Relaxed structures: PtTeSe on PtTe2

In the stack, the two sheets are strained by up to about 3% to share a cell.

The stack (Pt14Se7Te21), relaxed in r2SCAN+rVV10:
42
Lattice="10.3109 0 0 5.1555 8.9295 0 0 0 22.9621" pbc="T T F"
Te 4.418 0.851 6.966
Te 11.043 2.124 6.964
Te 7.365 3.403 6.965
Te 3.684 4.675 6.964
Te 10.312 5.955 6.96
Te 6.629 7.231 6.968
Te 13.26 8.502 6.966
Pt 0 -0.001 8.412
Pt 6.63 1.274 8.404
Pt 2.941 2.551 8.404
Pt 9.573 3.83 8.404
Pt 5.893 5.105 8.407
Pt 12.522 6.375 8.404
Pt 8.84 7.655 8.407
Te 2.214 0.419 9.848
Te 8.842 1.714 9.842
Te 5.149 2.974 9.824
Te 8.101 5.531 9.847
Te 11.057 8.073 9.841
Te 11.779 4.252 9.85
Te 4.412 6.802 9.851
Se 8.406 0.585 13.266
Se 1.779 1.882 13.261
Se 5.471 3.15 13.285
Se 9.157 4.418 13.262
Se 12.828 5.7 13.259
Se 6.208 6.973 13.257
Se 9.876 8.248 13.268
Pt 0.311 0.17 14.54
Pt 3.991 1.444 14.548
Pt 7.679 2.721 14.548
Pt 11.358 3.998 14.547
Pt 4.726 5.276 14.546
Pt 8.411 6.546 14.545
Pt 12.093 7.824 14.546
Te 6.202 1.021 15.928
Te 9.89 2.294 15.931
Te 3.257 3.573 15.931
Te 6.936 4.846 15.929
Te 10.619 6.123 15.937
Te 14.303 7.404 15.928
Te 7.674 8.671 15.926
